Relaxed structures from a DFT study of MoI4 adsorbed on Mo/Si-terminated tetragonal MoSi2(110)

They can include metastable forms and reference structures, such as a clean host or a free molecule. Learned potentials proposed many of the starting structures, and made any amorphous part.

A slab (I4Mo29Si56, net moment 1.2 μB), relaxed in rev-vdW-DF2 with the first 42 atoms held:
89
Lattice="12.0174 0 0 -6.0044 10.4182 0 0 0 22.5" pbc="T T F"
Si 10.746 0.245 6
Mo 8.155 0.744 6
Si 5.564 1.243 6
Si 3.021 1.733 6
Mo 0.43 2.232 6
Si 9.857 2.732 6
Si 7.314 3.222 6
Mo 4.723 3.721 6
Si 2.132 4.22 6
Si -0.411 4.71 6
Mo -3.002 5.209 6
Si 6.424 5.708 6
Si 3.881 6.198 6
Mo 1.29 6.697 6
Si -1.301 7.197 6
Si -3.844 7.686 6
Mo 5.583 8.186 6
Si 2.992 8.685 6
Si 0.449 9.175 6
Mo -2.142 9.674 6
Si -4.733 10.173 6
Mo 0 0 8.274
Si 9.426 0.499 8.274
Si 6.884 0.989 8.274
Mo 4.293 1.488 8.274
Si 1.702 1.988 8.274
Si -0.841 2.477 8.274
Mo 8.585 2.977 8.274
Si 5.994 3.476 8.274
Si 3.451 3.966 8.274
Mo 0.86 4.465 8.274
Si -1.731 4.964 8.274
Si 7.744 5.454 8.274
Mo 5.153 5.953 8.274
Si 2.562 6.452 8.274
Si 0.019 6.942 8.274
Mo -2.572 7.441 8.274
Si 6.854 7.941 8.274
Si 4.312 8.431 8.274
Mo 1.721 8.93 8.274
Si -0.871 9.429 8.274
Si -3.413 9.919 8.274
Mo 8.153 0.745 10.509
Mo 0.433 2.231 10.509
Mo 4.727 3.733 10.52
Mo -3.003 5.22 10.523
Mo 5.583 8.175 10.523
Mo -2.146 9.661 10.52
Si 10.743 0.243 10.552
Si 5.566 1.247 10.556
Si 3.019 1.729 10.556
Si 9.86 2.732 10.552
Si 7.309 3.225 10.562
Si 2.126 4.215 10.581
Si -0.409 4.704 10.584
Si 6.435 5.706 10.578
Si 3.886 6.199 10.57
Mo 1.29 6.697 10.56
Si -1.306 7.196 10.57
Si -3.855 7.689 10.578
Si 2.989 8.69 10.583
Si 0.454 9.179 10.581
Si -4.729 10.169 10.562
Mo 0.001 0.008 12.697
Mo 4.292 1.488 12.699
Mo 8.584 2.968 12.698
Si 9.412 0.538 12.793
Si 6.902 1.026 12.796
Si 1.683 1.95 12.797
Si -0.827 2.438 12.793
Si 5.967 3.479 12.84
Si 3.476 3.92 12.792
Mo 0.854 4.434 12.815
Si -1.781 4.93 12.801
Mo 5.118 5.959 12.767
Si 2.575 6.45 12.838
Si 0.005 6.944 12.838
Mo -2.538 7.435 12.767
Si 4.362 8.464 12.801
Mo 1.726 8.96 12.815
Si -0.895 9.474 12.792
Si -3.387 9.915 12.84
Si 7.763 5.444 12.854
Si 6.835 7.95 12.853
Mo 1.29 6.698 14.968
I 4.067 6.164 15.513
I -1.488 7.232 15.513
I 0.788 4.086 15.633
I 1.792 9.309 15.633

A slab (I4Mo29Si56, net moment 1.5 μB), relaxed in rev-vdW-DF2 with the first 42 atoms held:
89
Lattice="12.0174 0 0 -6.0044 10.4182 0 0 0 22.5" pbc="T T F"
Si 10.746 0.245 6
Mo 8.155 0.744 6
Si 5.564 1.243 6
Si 3.021 1.733 6
Mo 0.43 2.232 6
Si 9.857 2.732 6
Si 7.314 3.222 6
Mo 4.723 3.721 6
Si 2.132 4.22 6
Si -0.411 4.71 6
Mo -3.002 5.209 6
Si 6.424 5.708 6
Si 3.881 6.198 6
Mo 1.29 6.697 6
Si -1.301 7.197 6
Si -3.844 7.686 6
Mo 5.583 8.186 6
Si 2.992 8.685 6
Si 0.449 9.175 6
Mo -2.142 9.674 6
Si -4.733 10.173 6
Mo 0 0 8.274
Si 9.426 0.499 8.274
Si 6.884 0.989 8.274
Mo 4.293 1.488 8.274
Si 1.702 1.988 8.274
Si -0.841 2.477 8.274
Mo 8.585 2.977 8.274
Si 5.994 3.476 8.274
Si 3.451 3.966 8.274
Mo 0.86 4.465 8.274
Si -1.731 4.964 8.274
Si 7.744 5.454 8.274
Mo 5.153 5.953 8.274
Si 2.562 6.452 8.274
Si 0.019 6.942 8.274
Mo -2.572 7.441 8.274
Si 6.854 7.941 8.274
Si 4.312 8.431 8.274
Mo 1.721 8.93 8.274
Si -0.871 9.429 8.274
Si -3.413 9.919 8.274
Mo 8.149 0.731 10.545
Mo 0.426 2.229 10.508
Mo 4.717 3.71 10.516
Mo -3.002 5.209 10.537
Mo 1.297 6.708 10.516
Mo 5.587 8.189 10.508
Mo -2.136 9.687 10.545
Si 10.747 0.243 10.556
Si 5.558 1.243 10.578
Si 3.016 1.732 10.574
Si 9.864 2.734 10.57
Si 7.315 3.229 10.572
Si 2.131 4.221 10.557
Si -0.414 4.708 10.567
Si 6.427 5.71 10.567
Si 3.882 6.197 10.557
Si -1.301 7.189 10.572
Si -3.851 7.684 10.57
Si 2.997 8.686 10.574
Si 0.456 9.175 10.578
Si -4.734 10.175 10.556
Mo 0 0 12.705
Mo 0.871 4.468 12.708
Mo 5.142 5.95 12.708
Si 9.466 0.495 12.791
Si 6.871 1.066 12.811
Mo 4.282 1.502 12.812
Si 1.663 2.002 12.812
Si -0.818 2.484 12.824
Mo 8.57 2.974 12.751
Si 5.966 3.534 12.805
Si 3.453 3.972 12.8
Si 2.56 6.446 12.8
Si 0.048 6.884 12.805
Mo -2.557 7.444 12.751
Si 6.831 7.934 12.824
Si 4.35 8.416 12.812
Mo 1.731 8.916 12.812
Si -0.858 9.352 12.811
Si -3.453 9.923 12.791
Si -1.763 4.965 12.851
Si 7.776 5.453 12.851
Mo 6.009 0 14.896
I 7.795 2.199 15.474
I -1.782 8.219 15.474
I 3.945 1.665 15.631
I 2.069 8.753 15.631

A slab (I4Mo29Si56, net moment 1.2 μB), relaxed in rev-vdW-DF2 with the first 42 atoms held:
89
Lattice="12.0174 0 0 -6.0044 10.4182 0 0 0 22.5" pbc="T T F"
Si 10.746 0.245 6
Mo 8.155 0.744 6
Si 5.564 1.243 6
Si 3.021 1.733 6
Mo 0.43 2.232 6
Si 9.857 2.732 6
Si 7.314 3.222 6
Mo 4.723 3.721 6
Si 2.132 4.22 6
Si -0.411 4.71 6
Mo -3.002 5.209 6
Si 6.424 5.708 6
Si 3.881 6.198 6
Mo 1.29 6.697 6
Si -1.301 7.197 6
Si -3.844 7.686 6
Mo 5.583 8.186 6
Si 2.992 8.685 6
Si 0.449 9.175 6
Mo -2.142 9.674 6
Si -4.733 10.173 6
Mo 0 0 8.274
Si 9.426 0.499 8.274
Si 6.884 0.989 8.274
Mo 4.293 1.488 8.274
Si 1.702 1.988 8.274
Si -0.841 2.477 8.274
Mo 8.585 2.977 8.274
Si 5.994 3.476 8.274
Si 3.451 3.966 8.274
Mo 0.86 4.465 8.274
Si -1.731 4.964 8.274
Si 7.744 5.454 8.274
Mo 5.153 5.953 8.274
Si 2.562 6.452 8.274
Si 0.019 6.942 8.274
Mo -2.572 7.441 8.274
Si 6.854 7.941 8.274
Si 4.312 8.431 8.274
Mo 1.721 8.93 8.274
Si -0.871 9.429 8.274
Si -3.413 9.919 8.274
Mo 8.155 0.756 10.523
Mo 4.723 3.71 10.523
Mo 9.012 5.196 10.52
Mo 1.288 6.699 10.508
Mo 5.585 8.185 10.508
Mo -2.138 9.687 10.52
Si 10.749 0.24 10.583
Si 5.576 1.241 10.578
Si 3.026 1.734 10.57
Mo 0.43 2.233 10.56
Si 9.852 2.732 10.57
Si 7.302 3.225 10.578
Si 2.129 4.226 10.583
Si -0.406 4.715 10.581
Si 6.429 5.705 10.562
Si 3.878 6.197 10.552
Si -1.298 7.201 10.555
Si -3.846 7.683 10.556
Si 2.995 8.687 10.552
Si 0.445 9.179 10.562
Si -4.738 10.169 10.58
Mo 5.153 5.961 12.697
Mo -2.572 7.442 12.699
Mo 1.72 8.924 12.697
Si 9.377 0.467 12.801
Mo 4.258 1.494 12.766
Si 1.716 1.988 12.839
Si -0.856 2.479 12.839
Mo 8.62 2.972 12.766
Si 3.501 3.999 12.801
Mo 0.867 4.497 12.815
Si -1.755 5.009 12.792
Si 7.769 5.451 12.84
Si 2.547 6.493 12.792
Si 0.038 6.981 12.796
Si 6.836 7.904 12.796
Si 4.326 8.391 12.792
Si -0.896 9.433 12.84
Si -3.389 9.875 12.791
Mo 6.007 10.388 12.815
Si 6.903 0.981 12.854
Si 5.975 3.485 12.854
Mo 0.431 2.233 14.968
I 3.205 1.682 15.513
I 9.675 2.782 15.512
I 0.945 4.843 15.633
I 5.931 10.041 15.633
